Relaxed structures from a DFT study of these cases:
- O in place of one Si atom 0.6 Å below the Ni-terminated δ-Ni2Si(100) surface; axes b < a < c
- O in place of one Si atom 3.1 Å below the Ni-terminated δ-Ni2Si(100) surface; axes b < a < c
- O in place of one Si atom 3.5 Å below the Ni-terminated δ-Ni2Si(100) surface; axes b < a < c

They can include metastable forms, forms that only their symmetry keeps from distorting, and reference structures, such as a clean host or a free molecule. Many lattices were held, and may come from another functional. Learned potentials proposed many of the starting structures, and made any amorphous part.

A slab (40 Ni, 1 O and 19 Si atoms), relaxed in rev-vdW-DF2 with the first 24 atoms held:
60
Lattice="7.9554 0 0 -3.4654 6.5672 0 0 0 25.6" pbc="T T F"
Ni 0.833 1.489 5.5
Ni -0.9 4.773 5.5
Ni 3.056 2.662 6.145
Ni 1.323 5.945 6.145
Si 6.811 0.446 6.372
Si 5.078 3.729 6.372
Si 2.833 0.446 6.732
Si 1.101 3.729 6.732
Ni -0.922 2.662 6.958
Ni -2.655 5.945 6.958
Ni 4.811 1.489 7.603
Ni 3.078 4.773 7.603
Ni 1.412 1.794 8.006
Ni -0.321 5.078 8.006
Ni 7.145 0.622 8.652
Ni 5.412 3.905 8.652
Si 3.39 2.838 8.878
Si 1.657 6.122 8.878
Si -0.588 2.838 9.238
Si -2.321 6.122 9.238
Ni 3.167 0.622 9.464
Ni 1.434 3.905 9.464
Ni 5.39 1.794 10.109
Ni 3.657 5.078 10.109
Ni 0.813 1.478 10.526
Ni -0.905 4.77 10.534
Ni 3.052 2.661 11.133
Ni 1.319 5.944 11.142
Si 6.814 0.448 11.409
Si 5.086 3.734 11.364
Si 2.829 0.436 11.756
Si 1.089 3.732 11.755
Ni -0.914 2.667 12.038
Ni -2.646 5.95 12.038
Ni 4.803 1.485 12.57
Ni 3.069 4.771 12.57
Ni 1.389 1.783 12.987
Ni -0.375 5.05 13.06
Ni 5.389 3.895 13.606
Ni 7.149 0.626 13.689
Si 3.361 2.825 13.921
Si 1.691 6.142 13.886
Ni 3.115 0.59 14.381
Si -0.68 2.802 14.394
Ni 1.378 3.883 14.38
Si -2.404 6.069 14.393
Ni 5.236 1.834 15.023
Ni 3.6 4.933 15.023
Ni 1.003 1.581 15.444
Ni -1.168 4.633 15.785
Ni 1.036 5.796 15.981
Ni 3.056 2.664 16.239
Si 2.693 0.396 16.71
Si 0.979 3.645 16.709
Ni -0.924 2.235 16.775
Si 4.969 3.674 16.802
Ni -3.01 6.189 16.774
Ni 4.913 1.155 17.316
Ni 2.858 5.049 17.316
O 6.671 0.374 17.504

A slab (40 Ni, 1 O and 19 Si atoms), relaxed in rev-vdW-DF2 with the first 24 atoms held:
60
Lattice="7.9554 0 0 -3.4654 6.5672 0 0 0 25.6" pbc="T T F"
Ni 0.833 1.489 5.5
Ni -0.9 4.773 5.5
Ni 3.056 2.662 6.145
Ni 1.323 5.945 6.145
Si 6.811 0.446 6.372
Si 5.078 3.729 6.372
Si 2.833 0.446 6.732
Si 1.101 3.729 6.732
Ni -0.922 2.662 6.958
Ni -2.655 5.945 6.958
Ni 4.811 1.489 7.603
Ni 3.078 4.773 7.603
Ni 1.412 1.794 8.006
Ni -0.321 5.078 8.006
Ni 7.145 0.622 8.652
Ni 5.412 3.905 8.652
Si 3.39 2.838 8.878
Si 1.657 6.122 8.878
Si -0.588 2.838 9.238
Si -2.321 6.122 9.238
Ni 3.167 0.622 9.464
Ni 1.434 3.905 9.464
Ni 5.39 1.794 10.109
Ni 3.657 5.078 10.109
Ni 0.834 1.482 10.522
Ni -0.907 4.774 10.517
Ni 3.061 2.653 11.14
Ni 1.311 5.954 11.133
Si 6.829 0.434 11.383
Si 5.084 3.753 11.388
Si 1.102 3.738 11.735
Si 2.806 0.433 11.808
Ni -0.915 2.662 11.983
Ni -2.638 5.958 12.062
Ni 4.808 1.485 12.555
Ni 3.068 4.784 12.577
Ni 1.354 1.829 13.01
Ni -0.352 5.016 13.013
Ni 7.119 0.632 13.61
Ni 5.41 3.943 13.612
Si 3.388 2.813 13.826
Si 1.615 6.128 13.84
Si -0.677 2.835 14.31
Ni 3.061 0.556 14.368
Ni 1.392 3.891 14.423
Ni 5.257 1.815 15.008
Ni 3.664 4.815 15.059
O 7.603 0.108 15.458
Ni -0.926 4.791 15.532
Ni 0.92 1.547 15.559
Ni 2.994 2.603 16.062
Ni 1.24 5.893 16.072
Si 2.786 0.395 16.687
Si 1.033 3.686 16.723
Ni -0.998 2.626 16.754
Si 4.958 3.666 16.775
Si 6.62 0.342 16.937
Ni -2.655 5.881 16.885
Ni 4.723 1.455 17.37
Ni 2.979 4.698 17.434

A slab (40 Ni, 1 O and 19 Si atoms), relaxed in rev-vdW-DF2 with the first 24 atoms held:
60
Lattice="7.9554 0 0 -3.4654 6.5672 0 0 0 25.6" pbc="T T F"
Ni 0.833 1.489 5.5
Ni -0.9 4.773 5.5
Ni 3.056 2.662 6.145
Ni 1.323 5.945 6.145
Si 6.811 0.446 6.372
Si 5.078 3.729 6.372
Si 2.833 0.446 6.732
Si 1.101 3.729 6.732
Ni -0.922 2.662 6.958
Ni -2.655 5.945 6.958
Ni 4.811 1.489 7.603
Ni 3.078 4.773 7.603
Ni 1.412 1.794 8.006
Ni -0.321 5.078 8.006
Ni 7.145 0.622 8.652
Ni 5.412 3.905 8.652
Si 3.39 2.838 8.878
Si 1.657 6.122 8.878
Si -0.588 2.838 9.238
Si -2.321 6.122 9.238
Ni 3.167 0.622 9.464
Ni 1.434 3.905 9.464
Ni 5.39 1.794 10.109
Ni 3.657 5.078 10.109
Ni 0.806 1.462 10.536
Ni -0.937 4.766 10.536
Ni 3.048 2.631 11.132
Ni 1.293 5.956 11.132
Si 6.796 0.435 11.394
Si 5.061 3.724 11.394
Si 1.062 3.707 11.694
Si 2.798 0.426 11.821
Ni -0.942 2.651 12.031
Ni -2.675 5.935 12.087
Ni 4.819 1.494 12.572
Ni 2.978 4.72 12.559
Ni 1.349 1.861 13.022
Ni -0.301 4.987 13.022
Ni 7.165 0.576 13.671
Ni 5.387 3.949 13.672
Si 3.376 2.806 13.863
Si 1.623 6.128 13.862
O -2.853 5.842 14.105
Si -0.644 2.808 14.343
Ni 3.075 0.573 14.378
Ni 1.403 3.888 14.478
Ni 5.318 1.757 15.014
Ni 3.638 5.067 15.058
Ni 0.818 1.446 15.612
Ni -0.943 4.784 15.613
Ni 2.955 2.608 16.069
Ni 1.224 5.892 16.069
Si 2.725 0.388 16.678
Ni -1.037 2.6 16.737
Si 6.667 0.346 16.772
Si 0.981 3.666 16.752
Si 4.917 3.665 16.769
Ni -2.749 5.895 16.96
Ni 4.689 1.425 17.356
Ni 2.934 4.695 17.396

A slab (40 Ni, 1 O and 19 Si atoms), relaxed in rev-vdW-DF2 with the first 24 atoms held:
60
Lattice="7.9554 0 0 -3.4654 6.5672 0 0 0 25.6" pbc="T T F"
Ni 0.833 1.489 5.5
Ni -0.9 4.773 5.5
Ni 3.056 2.662 6.145
Ni 1.323 5.945 6.145
Si 6.811 0.446 6.372
Si 5.078 3.729 6.372
Si 2.833 0.446 6.732
Si 1.101 3.729 6.732
Ni -0.922 2.662 6.958
Ni -2.655 5.945 6.958
Ni 4.811 1.489 7.603
Ni 3.078 4.773 7.603
Ni 1.412 1.794 8.006
Ni -0.321 5.078 8.006
Ni 7.145 0.622 8.652
Ni 5.412 3.905 8.652
Si 3.39 2.838 8.878
Si 1.657 6.122 8.878
Si -0.588 2.838 9.238
Si -2.321 6.122 9.238
Ni 3.167 0.622 9.464
Ni 1.434 3.905 9.464
Ni 5.39 1.794 10.109
Ni 3.657 5.078 10.109
Ni 0.759 1.469 10.543
Ni -0.936 4.784 10.555
Ni 1.354 5.917 11.07
Ni 3.027 2.639 11.151
Si 5.055 3.723 11.405
Si 6.775 0.425 11.544
Si 2.659 0.441 11.656
Si 1.114 3.731 11.807
Ni -0.909 2.656 11.999
Ni -2.707 5.921 12.066
Ni 4.928 1.668 12.644
Ni 3.057 4.765 12.614
O 3.874 0.022 12.791
Ni 1.275 1.713 13.066
Ni -0.472 4.853 13.119
Ni 5.344 3.901 13.676
Ni 6.969 0.53 13.871
Si 3.3 2.822 13.886
Si -0.692 2.781 14.346
Ni 1.361 3.863 14.397
Si -2.432 6.082 14.374
Ni 3.071 0.624 14.522
Ni 5.233 1.902 15.125
Ni 3.603 4.903 15.093
Ni 0.84 1.507 15.609
Ni -0.863 4.796 15.62
Ni 1.342 5.953 15.787
Ni 2.953 2.609 16.179
Si 6.73 0.412 16.483
Si 1.025 3.795 16.705
Si 2.837 0.343 16.779
Ni -0.993 2.664 16.799
Ni -2.708 5.887 16.784
Si 4.897 3.64 16.883
Ni 4.788 1.345 17.392
Ni 2.943 4.838 17.382

A slab (40 Ni, 1 O and 19 Si atoms), relaxed in rev-vdW-DF2 with the first 24 atoms held:
60
Lattice="7.9554 0 0 -3.4654 6.5672 0 0 0 25.6" pbc="T T F"
Ni 0.833 1.489 5.5
Ni -0.9 4.773 5.5
Ni 3.056 2.662 6.145
Ni 1.323 5.945 6.145
Si 6.811 0.446 6.372
Si 5.078 3.729 6.372
Si 2.833 0.446 6.732
Si 1.101 3.729 6.732
Ni -0.922 2.662 6.958
Ni -2.655 5.945 6.958
Ni 4.811 1.489 7.603
Ni 3.078 4.773 7.603
Ni 1.412 1.794 8.006
Ni -0.321 5.078 8.006
Ni 7.145 0.622 8.652
Ni 5.412 3.905 8.652
Si 3.39 2.838 8.878
Si 1.657 6.122 8.878
Si -0.588 2.838 9.238
Si -2.321 6.122 9.238
Ni 3.167 0.622 9.464
Ni 1.434 3.905 9.464
Ni 5.39 1.794 10.109
Ni 3.657 5.078 10.109
Ni 0.82 1.482 10.529
Ni -0.897 4.769 10.518
Ni 3.037 2.647 11.135
Ni 1.332 5.947 11.117
Si 5.078 3.722 11.375
Si 6.797 0.444 11.454
Si 2.898 0.448 11.821
Si 1.108 3.753 11.767
Ni -0.897 2.659 12.012
Ni -2.64 5.966 11.993
Ni 4.852 1.518 12.572
Ni 3.103 4.73 12.569
Ni 1.358 1.768 13.039
Ni -0.37 5.048 12.989
Ni 5.469 3.929 13.59
Ni 7.084 0.613 13.759
Si 3.45 2.809 13.89
O 2.311 5.756 14.13
Si -0.589 2.838 14.333
Si -2.299 6.143 14.309
Ni 3.199 0.612 14.374
Ni 1.455 3.923 14.369
Ni 5.342 1.961 15.083
Ni 3.825 4.943 15.093
Ni -0.719 4.873 15.503
Ni 0.902 1.544 15.597
Ni 1.496 6.074 15.851
Ni 3.035 2.661 16.145
Si 2.963 0.41 16.685
Si 1.125 3.861 16.706
Ni -0.912 2.783 16.767
Ni -2.551 5.916 16.761
Si 6.919 0.521 16.855
Si 4.965 3.689 16.883
Ni 4.882 1.433 17.398
Ni 3.048 4.897 17.406
